Relaxed point defects in Co3Mn5B32 (P2/m)

Each is one defect in a periodic cell, named by the atoms that it adds and removes. Nearby atoms may have rearranged, and its site needn't be the most stable one. Unless it was free, the lattice is the bulk crystal's, which may come from another functional.

Cu in place of one Mn atom (B192Co18CuMn29, net moment 23.9 μB), relaxed in r2SCAN:
240
Lattice="-0.0178 0 -9.212 0.0267 8.8375 13.818 21.3014 17.6751 27.64" pbc="T T T"
B 0.629 1.472 -6.238
Co -0.008 0 -4.61
B 1.986 2.948 -3.927
B 1.001 1.473 -3.461
B 0.631 1.474 -1.632
B 0.634 4.418 -1.629
B 1.635 2.941 -1.155
B 4.274 4.422 -1.169
B 3.291 2.948 -0.676
Co -0.001 2.949 0.003
Co -0.001 5.889 0.002
Mn 5.287 5.866 0.025
B 1.999 2.941 0.681
B 1.995 5.889 0.679
B 1.018 1.468 1.142
B 1.011 4.417 1.147
B 3.639 5.893 1.149
B 4.638 4.417 1.593
Co 2.636 4.419 2.301
B 0.643 4.419 2.977
B 5.96 7.335 2.998
B 0.64 7.364 2.974
B 1.643 2.944 3.449
B 4.283 4.416 3.437
B 4.276 7.343 3.433
B 1.644 5.897 3.451
B 6.963 5.89 3.504
B 3.298 2.95 3.938
B 3.3 5.889 3.93
Co 0.008 2.948 4.608
Mn 5.297 5.847 4.626
Co 0.007 5.889 4.609
B 2.008 5.896 5.287
B 2.034 8.838 5.254
B 7.332 8.838 5.361
B 1.027 7.369 5.748
B 8.974 8.838 5.708
B 1.02 4.421 5.753
B 3.655 5.891 5.755
B 6.303 7.334 5.83
B 3.684 8.838 5.763
B 4.647 4.421 6.199
B 4.64 7.34 6.246
Co 2.645 4.418 6.907
Co 2.65 7.364 6.911
Mn 7.968 7.368 6.908
Co 2.65 10.311 6.911
Mn 7.968 10.307 6.908
B 0.656 7.366 7.58
B 5.958 7.366 7.658
B 5.958 10.309 7.658
B 11.33 10.311 7.67
B 1.656 8.838 8.048
B 9.65 10.312 7.998
B 1.652 5.893 8.055
B 6.977 5.891 8.112
B 4.293 7.343 8.066
B 6.973 8.838 8.118
B 4.293 10.333 8.066
B 3.307 5.887 8.544
B 3.307 8.838 8.536
B 8.655 8.838 8.452
Mn 5.304 8.838 9.232
Mn 10.641 8.838 9.21
B 2.013 8.838 9.892
B 7.291 8.838 9.955
B 7.294 11.788 9.96
B 12.621 11.783 9.971
B 3.662 8.838 10.343
B 8.963 8.838 10.302
B 8.967 11.782 10.297
B 6.318 7.35 10.4
B 1.027 7.365 10.357
B 6.318 10.326 10.4
B 11.625 10.31 10.43
B 3.657 11.782 10.361
B 4.673 7.363 10.798
B 4.673 10.313 10.798
B 9.947 10.309 10.755
Co 2.665 7.371 11.499
Mn 7.982 7.362 11.512
Co 2.665 10.304 11.499
Mn 7.982 10.313 11.512
Mn 7.987 13.254 11.517
B 5.978 10.34 12.21
B 11.337 10.309 12.276
B 5.981 13.257 12.262
B 11.342 13.256 12.276
B 4.294 10.332 12.645
B 9.657 10.305 12.607
B 9.663 13.255 12.6
B 14.978 13.256 12.606
B 1.639 8.838 12.656
B 6.968 8.838 12.678
B 6.981 11.785 12.716
B 12.329 11.783 12.732
B 3.289 8.838 13.118
B 8.639 8.838 13.09
B 8.665 11.781 13.056
B 14.005 11.783 13.059
Cu 5.351 8.838 13.817
Mn 5.315 11.828 13.838
Mn 10.652 11.783 13.817
B 7.296 11.786 14.569
B 12.632 11.784 14.578
B 7.302 14.724 14.566
B 12.629 14.73 14.577
B 8.97 11.783 14.9
B 8.976 14.731 14.903
B 14.311 14.73 14.908
B 6.321 10.341 15.042
B 11.64 10.312 15.034
B 3.673 11.784 14.967
B 6.327 13.257 15.033
B 11.636 13.256 15.035
B 9.965 10.313 15.362
B 9.96 13.256 15.356
B 15.319 13.257 15.369
B 4.658 10.335 15.458
Mn 7.996 13.258 16.123
Mn 13.322 13.257 16.114
Co 18.635 16.2 16.138
B 16.646 16.203 16.846
B 5.99 13.255 16.868
B 11.351 13.256 16.882
B 11.346 16.203 16.882
B 9.672 13.258 17.206
B 14.987 13.256 17.212
B 9.666 16.207 17.213
B 14.987 16.202 17.212
B 6.995 11.784 17.324
B 12.339 11.783 17.338
B 12.338 14.73 17.338
B 17.647 14.729 17.297
B 8.676 11.787 17.661
B 14.014 11.783 17.664
B 8.674 14.732 17.662
B 14.014 14.73 17.665
Mn 5.323 11.809 18.449
Mn 10.661 11.785 18.419
Mn 10.661 14.73 18.423
Mn 15.996 14.73 18.405
Co 21.279 17.675 18.438
B 17.993 17.675 19.117
B 7.305 14.726 19.175
B 12.641 14.729 19.184
B 12.641 17.675 19.184
B 8.979 14.73 19.506
B 14.321 14.729 19.514
B 14.321 17.675 19.515
B 6.336 13.255 19.639
B 11.645 13.256 19.641
B 11.649 16.2 19.64
B 17.008 16.202 19.597
B 19.65 17.675 19.6
B 9.969 13.256 19.962
B 15.328 13.256 19.975
B 9.974 16.2 19.968
B 15.329 16.202 19.975
Mn 13.33 13.256 20.72
Mn 13.33 16.202 20.721
Co 18.646 16.201 20.749
Co 18.646 19.149 20.749
B 11.356 16.201 21.488
B 16.655 16.202 21.453
B 16.655 19.148 21.453
B 9.677 16.201 21.816
B 14.996 16.202 21.818
B 14.996 19.148 21.818
B 12.348 14.729 21.944
B 17.657 14.729 21.905
B 12.346 17.675 21.944
B 17.657 17.675 21.904
B 20.286 19.149 21.891
B 8.685 14.726 22.267
B 14.023 14.729 22.27
B 14.022 17.675 22.27
B 19.299 17.675 22.362
Mn 10.67 14.728 23.025
Mn 16.004 14.729 23.012
Mn 16.004 17.675 23.011
B 18.003 17.675 23.722
B 18.003 20.62 23.722
B 12.646 17.675 23.79
B 14.327 17.675 24.12
B 14.328 20.621 24.12
B 11.651 16.202 24.248
B 17.014 16.203 24.202
B 19.663 17.675 24.2
B 17.014 19.147 24.202
B 19.661 20.621 24.202
B 9.974 16.203 24.573
B 15.336 16.203 24.581
B 15.336 19.147 24.581
B 20.655 19.148 24.671
Mn 13.338 16.202 25.327
Mn 13.338 19.148 25.327
Co 18.652 19.15 25.35
Co 18.654 22.094 25.352
B 16.663 19.147 26.058
B 16.664 22.094 26.059
B 15.005 19.148 26.424
B 12.356 17.675 26.549
B 17.666 17.675 26.509
B 20.288 19.148 26.501
B 17.665 20.621 26.509
B 20.292 22.094 26.499
B 14.032 17.675 26.877
B 19.306 17.675 26.973
B 19.307 20.621 26.971
Mn 10.681 17.675 27.634
Mn 16.013 17.675 27.617
Mn 16.014 20.62 27.617
B 18.012 20.621 28.329
B 18.012 23.568 28.328
B 14.339 20.621 28.726
B 17.026 19.148 28.809
B 19.671 20.619 28.809
B 17.024 22.094 28.809
B 19.67 23.566 28.808
B 15.346 19.148 29.187
B 20.67 19.146 29.274
B 20.665 22.093 29.277
Mn 13.348 19.148 29.933
Co 18.663 22.094 29.958
B 16.673 22.094 30.665
B 17.674 20.621 31.117
B 20.301 22.094 31.105
B 20.296 25.039 31.107
B 19.316 20.62 31.577
B 19.316 23.567 31.576
Mn 16.021 20.622 32.224
B 18.021 23.566 32.935
B 17.033 22.094 33.415
B 19.68 23.569 33.415
B 20.673 22.095 33.883
B 20.679 25.042 33.88
B 20.313 25.039 35.709
B 19.325 23.568 36.183
B 20.682 25.04 38.489

Cu in place of one Co atom (B192Co17CuMn30, net moment 23.8 μB), relaxed in r2SCAN:
240
Lattice="-0.0178 0 -9.212 0.0267 8.8375 13.818 21.3014 17.6751 27.64" pbc="T T T"
B 0.619 1.472 -6.232
Co -0.009 0 -4.606
B 1.987 2.952 -3.941
B 1.001 1.489 -3.478
B 0.642 1.484 -1.682
B 0.636 4.416 -1.636
B 1.628 2.942 -1.18
B 4.279 4.416 -1.17
B 3.286 2.938 -0.689
Cu 0 0 0
Co 0 2.947 0
Co 0 5.873 0
Mn 5.292 5.888 0.019
B 1.993 2.94 0.668
B 1.996 5.885 0.665
B 1.012 4.413 1.143
B 3.639 5.891 1.127
B 1.02 1.486 1.17
B 4.636 4.418 1.579
Co 2.652 4.42 2.289
Mn 7.964 7.365 2.312
B 0.651 7.354 2.924
B 0.645 4.421 2.97
B 5.962 7.366 3.055
B 1.642 2.948 3.439
B 4.288 4.422 3.436
B 1.637 5.896 3.426
B 4.28 7.37 3.44
B 6.972 5.893 3.517
B 3.301 2.95 3.915
B 3.295 5.899 3.917
Co 0.009 2.965 4.606
Co 0.009 5.891 4.606
Mn 5.298 5.891 4.626
Mn 5.3 8.838 4.63
B 2.002 5.897 5.274
B 2.018 8.838 5.285
B 7.28 8.838 5.367
B 1.021 4.425 5.749
B 3.644 5.896 5.734
B 3.651 8.838 5.739
B 8.954 8.838 5.692
B 1.029 7.351 5.776
B 6.308 7.365 5.821
B 4.645 4.42 6.185
B 4.651 7.365 6.186
Co 2.66 4.418 6.895
Co 2.663 7.362 6.914
Mn 7.974 7.364 6.917
Mn 7.974 10.311 6.917
B 0.646 7.365 7.586
B 5.978 7.364 7.663
B 5.978 10.311 7.663
B 11.335 10.31 7.675
B 1.651 5.889 8.045
B 4.302 7.364 8.046
B 4.302 10.311 8.046
B 9.658 10.311 7.996
B 6.984 5.891 8.123
B 1.65 8.838 8.055
B 6.984 8.838 8.124
B 3.31 5.888 8.521
B 3.31 8.838 8.521
B 8.664 8.838 8.453
Mn 5.311 8.838 9.231
Mn 10.642 8.838 9.214
Mn 5.31 11.787 9.231
B 2.017 8.838 9.881
B 7.288 8.838 9.974
B 7.287 11.783 9.974
B 12.62 11.784 9.975
B 1.028 7.349 10.34
B 3.657 8.838 10.34
B 8.962 8.838 10.299
B 3.657 11.784 10.339
B 8.962 11.783 10.299
B 6.314 7.364 10.427
B 6.314 10.311 10.427
B 11.626 10.311 10.432
B 4.659 7.365 10.792
B 4.659 10.31 10.792
B 9.948 10.31 10.753
Co 2.675 7.358 11.477
Co 2.675 10.317 11.477
Mn 7.982 10.31 11.524
Mn 7.981 13.256 11.523
B 5.98 10.309 12.267
B 11.343 10.311 12.281
B 5.984 13.255 12.269
B 11.343 13.257 12.281
B 1.642 8.838 12.618
B 9.665 10.31 12.602
B 9.666 13.256 12.602
B 14.978 13.255 12.608
B 6.989 8.838 12.728
B 4.298 10.305 12.652
B 6.99 11.782 12.729
B 12.33 11.784 12.736
B 3.302 8.838 13.141
B 8.671 8.838 13.06
B 8.671 11.783 13.059
B 14.005 11.783 13.061
Mn 10.651 8.838 13.82
Mn 5.316 11.784 13.838
Mn 10.651 11.784 13.82
B 7.296 11.783 14.579
B 12.631 11.783 14.581
B 7.296 14.729 14.58
B 12.629 14.729 14.581
B 3.661 11.779 14.946
B 8.972 11.784 14.904
B 8.971 14.73 14.905
B 14.309 14.729 14.911
B 6.326 10.31 15.033
B 11.636 10.31 15.038
B 6.323 13.255 15.032
B 11.636 13.256 15.038
B 4.669 10.31 15.398
B 9.959 10.311 15.359
B 9.958 13.257 15.359
B 15.317 13.255 15.371
Co 2.681 10.313 16.126
Mn 7.99 13.257 16.129
Mn 13.32 13.256 16.117
B 16.642 16.202 16.848
B 5.993 13.257 16.875
B 11.352 13.256 16.887
B 11.352 16.202 16.887
B 9.674 13.257 17.208
B 14.987 13.258 17.214
B 9.674 16.202 17.208
B 14.985 16.202 17.213
B 7.001 11.784 17.335
B 12.339 11.783 17.341
B 12.339 14.729 17.342
B 17.649 14.733 17.3
B 8.681 11.784 17.665
B 14.014 11.783 17.666
B 8.68 14.73 17.665
B 14.014 14.729 17.667
Mn 10.66 11.784 18.426
Mn 10.66 14.729 18.426
Mn 15.994 14.728 18.408
B 18.009 17.675 19.105
B 7.305 14.729 19.185
B 12.639 14.73 19.187
B 12.64 17.675 19.186
B 8.98 14.729 19.51
B 14.321 14.731 19.517
B 14.321 17.675 19.518
B 6.332 13.258 19.638
B 11.645 13.257 19.644
B 11.645 16.202 19.644
B 17.013 16.208 19.595
B 19.668 17.675 19.628
B 9.967 13.256 19.965
B 15.326 13.257 19.977
B 9.967 16.202 19.965
B 15.331 16.203 19.979
Mn 13.329 13.257 20.723
Mn 13.328 16.202 20.722
Co 18.635 16.195 20.769
Co 18.635 19.155 20.769
B 11.362 16.202 21.493
B 16.652 16.203 21.454
B 16.652 19.147 21.454
B 9.684 16.202 21.814
B 14.997 16.202 21.819
B 14.997 19.148 21.819
B 12.348 14.73 21.947
B 17.653 14.728 21.907
B 12.348 17.675 21.947
B 17.654 17.675 21.906
B 20.282 19.164 21.906
B 8.69 14.729 22.271
B 14.023 14.729 22.272
B 14.022 17.675 22.272
B 19.293 17.675 22.365
Mn 10.669 14.729 23.032
Mn 16.001 14.725 23.015
Mn 15.999 17.675 23.015
B 18 17.675 23.725
B 18 20.625 23.725
B 12.646 17.675 23.793
B 14.326 17.675 24.122
B 14.327 20.622 24.123
B 17.008 16.201 24.2
B 19.661 17.675 24.191
B 17.008 19.149 24.2
B 19.66 20.623 24.201
B 11.653 16.202 24.25
B 9.975 16.202 24.571
B 15.333 16.201 24.583
B 15.333 19.149 24.583
B 20.664 19.147 24.66
Mn 13.336 16.202 25.329
Co 18.647 16.199 25.332
Mn 13.336 19.148 25.329
Co 18.647 19.151 25.332
Co 18.65 22.095 25.351
B 16.659 19.148 26.06
B 16.665 22.093 26.061
B 15.002 19.148 26.425
B 17.659 17.675 26.507
B 20.282 19.161 26.47
B 17.667 20.617 26.512
B 20.289 22.088 26.497
B 12.356 17.675 26.554
B 14.031 17.675 26.879
B 19.292 17.675 26.961
B 19.308 20.615 26.972
Mn 16.01 17.675 27.616
Mn 16.012 20.622 27.62
B 18.016 20.614 28.329
B 18.009 23.563 28.331
B 14.338 20.619 28.729
B 17.031 19.142 28.807
B 19.673 20.617 28.82
B 17.023 22.091 28.81
B 19.669 23.564 28.807
B 15.349 19.147 29.191
B 20.66 19.159 29.322
B 20.666 22.091 29.276
Mn 13.346 19.148 29.934
Co 18.659 22.093 29.957
B 16.674 22.095 30.667
B 17.671 20.622 31.119
B 20.298 22.1 31.103
B 20.291 25.026 31.076
B 19.314 20.627 31.581
B 19.317 23.572 31.578
Mn 16.019 20.625 32.227
B 18.025 23.574 32.935
B 17.032 22.097 33.416
B 19.682 23.571 33.426
B 20.675 22.096 33.882
B 20.668 25.029 33.928
B 20.309 25.024 35.724
B 19.323 23.56 36.187
B 20.691 25.04 38.478

Cu in place of one B atom (B191Co18CuMn30, net moment 21.1 μB), relaxed in r2SCAN:
240
Lattice="-0.0178 0 -9.212 0.0267 8.8375 13.818 21.3014 17.6751 27.64" pbc="T T T"
B 0.541 1.699 -6.341
B 1.979 2.94 -3.945
B 0.991 1.485 -3.449
Co 2.64 4.398 -2.333
B 0.63 4.417 -1.652
B 0.634 1.496 -1.609
B 1.647 2.944 -1.17
B 4.288 4.42 -1.187
B 3.302 2.96 -0.705
Co 0.001 2.974 -0.052
Mn 5.294 5.898 0.012
B 2.003 2.96 0.652
B 1.988 5.897 0.661
B 1.011 4.414 1.135
B 3.633 5.904 1.112
B 0.996 1.505 1.163
B 4.648 4.429 1.564
Co 2.649 4.44 2.273
Mn 7.968 7.363 2.306
B 0.639 4.421 2.954
B 0.643 7.341 2.997
B 5.978 7.362 3.056
B 1.645 2.969 3.429
B 4.297 4.417 3.419
B 1.656 5.894 3.436
B 4.304 7.362 3.43
B 6.983 5.888 3.51
B 3.302 2.948 3.898
B 3.311 5.877 3.901
Co 0.01 5.864 4.554
Mn 5.311 5.886 4.609
Mn 5.304 8.838 4.615
B 2.011 5.878 5.258
B 1.996 8.838 5.35
B 7.282 8.838 5.363
B 1.02 4.423 5.741
B 3.662 5.862 5.71
B 3.649 8.838 5.738
B 8.957 8.838 5.689
B 1.004 7.333 5.769
B 6.313 7.361 5.811
B 4.657 4.408 6.17
B 4.661 7.355 6.169
Co 2.725 7.271 6.823
Mn 7.98 7.364 6.912
B 0.567 7.138 7.477
B 5.994 7.362 7.658
B 5.994 10.313 7.658
B 11.339 10.31 7.675
B 1.654 5.868 8.035
B 4.308 7.372 8.02
Cu 1.508 8.838 7.963
B 4.308 10.303 8.02
B 9.662 10.311 7.993
B 6.989 5.892 8.116
B 6.995 8.838 8.119
B 8.673 8.838 8.448
B 3.311 5.89 8.504
B 3.41 8.838 8.525
Mn 5.331 8.838 9.234
Mn 5.311 11.777 9.224
B 1.977 8.838 9.998
B 7.294 8.838 9.97
B 7.292 11.78 9.967
B 12.621 11.783 9.976
B 3.641 8.838 10.308
B 8.966 8.838 10.296
B 3.651 11.771 10.324
B 8.966 11.782 10.295
B 1.018 7.353 10.369
B 6.316 7.369 10.422
B 6.316 10.306 10.422
B 11.629 10.311 10.432
B 4.646 7.367 10.784
B 4.646 10.308 10.784
B 9.952 10.31 10.751
Co 2.671 7.383 11.53
Co 2.671 10.292 11.53
Mn 7.985 10.312 11.518
B 5.996 10.313 12.268
B 11.346 10.311 12.281
B 5.99 13.258 12.257
B 11.346 13.257 12.28
B 4.322 10.314 12.642
B 9.669 10.311 12.6
B 9.669 13.257 12.599
B 14.975 13.259 12.614
B 1.674 8.838 12.677
B 6.998 8.838 12.727
B 7.001 11.787 12.722
B 12.332 11.784 12.736
B 3.331 8.838 13.132
B 8.677 8.838 13.055
B 8.679 11.784 13.056
B 14.005 11.785 13.065
Co 0.043 8.838 13.808
Mn 5.328 11.789 13.821
Mn 10.654 11.784 13.818
B 7.303 11.786 14.572
B 12.631 11.783 14.582
B 7.301 14.732 14.573
B 12.63 14.729 14.582
B 3.68 11.813 14.922
B 8.976 11.784 14.901
B 8.975 14.73 14.901
B 14.309 14.728 14.914
B 6.331 10.314 15.023
B 11.639 10.31 15.038
B 6.333 13.262 15.021
B 11.638 13.256 15.037
B 4.679 10.32 15.381
B 9.962 10.311 15.356
B 9.961 13.257 15.357
B 15.315 13.256 15.377
Co 2.743 10.404 16.035
Mn 7.998 10.311 16.124
Mn 7.995 13.256 16.123
Mn 13.321 13.256 16.119
Co 18.621 16.186 16.163
B 5.999 13.254 16.863
B 11.355 13.256 16.886
B 11.355 16.202 16.887
B 16.642 16.202 16.858
B 9.678 13.256 17.205
B 14.984 13.254 17.22
B 9.678 16.202 17.206
B 14.984 16.202 17.221
B 7.007 11.783 17.328
B 12.342 11.783 17.342
B 12.341 14.729 17.342
B 17.639 14.717 17.304
B 8.686 11.783 17.661
B 14.016 11.781 17.669
B 8.688 14.728 17.662
B 14.014 14.728 17.671
Mn 10.663 11.783 18.424
Mn 10.663 14.729 18.424
Mn 15.992 14.732 18.414
B 18.002 17.675 19.133
B 7.312 14.726 19.178
B 12.64 14.729 19.188
B 12.64 17.675 19.188
B 8.985 14.729 19.507
B 14.318 14.729 19.521
B 14.319 17.675 19.522
B 6.341 13.25 19.627
B 11.647 13.257 19.643
B 11.648 16.202 19.644
B 17.002 16.202 19.604
B 19.667 17.675 19.615
B 9.97 13.256 19.963
B 15.324 13.256 19.983
B 9.971 16.202 19.962
B 15.326 16.203 19.98
Mn 8.004 13.257 20.729
Mn 13.33 13.257 20.725
Mn 13.332 16.203 20.725
Co 18.631 16.204 20.744
Co 18.631 19.147 20.744
B 11.366 16.202 21.493
B 16.666 16.206 21.464
B 16.666 19.144 21.464
B 9.689 16.202 21.811
B 15.001 16.204 21.823
B 15.001 19.146 21.823
B 12.351 14.73 21.948
B 17.654 14.731 21.908
B 12.352 17.675 21.948
B 17.671 17.675 21.915
B 20.303 19.132 21.939
B 8.695 14.73 22.267
B 14.025 14.731 22.275
B 14.026 17.675 22.275
B 19.321 17.675 22.404
Mn 10.672 14.729 23.03
Mn 16.002 14.732 23.02
Mn 10.673 17.675 23.03
Mn 16.001 17.675 23.023
Co 21.145 17.675 23.285
B 17.96 17.675 23.737
B 17.995 20.628 23.725
B 12.648 17.675 23.795
B 14.325 17.675 24.126
B 14.326 20.622 24.126
B 11.656 16.202 24.25
B 17.002 16.196 24.219
B 17.002 19.155 24.219
B 19.647 20.625 24.209
B 19.56 17.675 24.276
B 9.979 16.202 24.569
B 15.327 16.201 24.587
B 15.327 19.149 24.587
B 20.652 19.169 24.697
Mn 13.338 16.202 25.332
Mn 13.338 19.148 25.332
Co 18.639 19.165 25.375
B 16.66 19.148 26.07
B 16.659 22.097 26.065
B 15.002 19.148 26.433
B 17.664 17.675 26.53
B 20.285 19.149 26.508
B 17.657 20.633 26.516
B 20.285 22.097 26.489
B 12.359 17.675 26.554
B 14.032 17.675 26.884
B 19.307 17.675 26.977
B 19.297 20.626 26.969
Mn 10.681 17.675 27.636
Mn 16.011 17.675 27.627
Mn 16.01 20.618 27.626
Co 21.288 23.53 27.663
B 18.006 20.628 28.334
B 18.003 23.56 28.331
B 14.336 20.621 28.733
B 17.02 19.148 28.816
B 19.666 20.624 28.789
B 17.016 22.093 28.816
B 19.656 23.562 28.815
B 15.343 19.147 29.192
B 20.637 19.183 29.285
B 20.66 22.082 29.264
Mn 13.35 19.147 29.937
Co 18.659 22.083 29.958
B 16.668 22.091 30.671
B 17.672 20.619 31.12
B 20.293 22.09 31.095
B 20.294 25.039 31.114
B 19.311 20.616 31.585
B 19.306 23.562 31.575
Mn 16.02 20.618 32.232
Co 21.297 20.658 32.269
B 18.015 23.56 32.94
B 17.025 22.095 33.422
B 19.675 23.564 33.395
B 20.669 22.106 33.87
B 20.646 25.005 33.891
Co 18.667 22.104 34.564
B 20.33 25.055 35.757
B 19.32 23.572 36.191
B 20.679 25.019 38.515
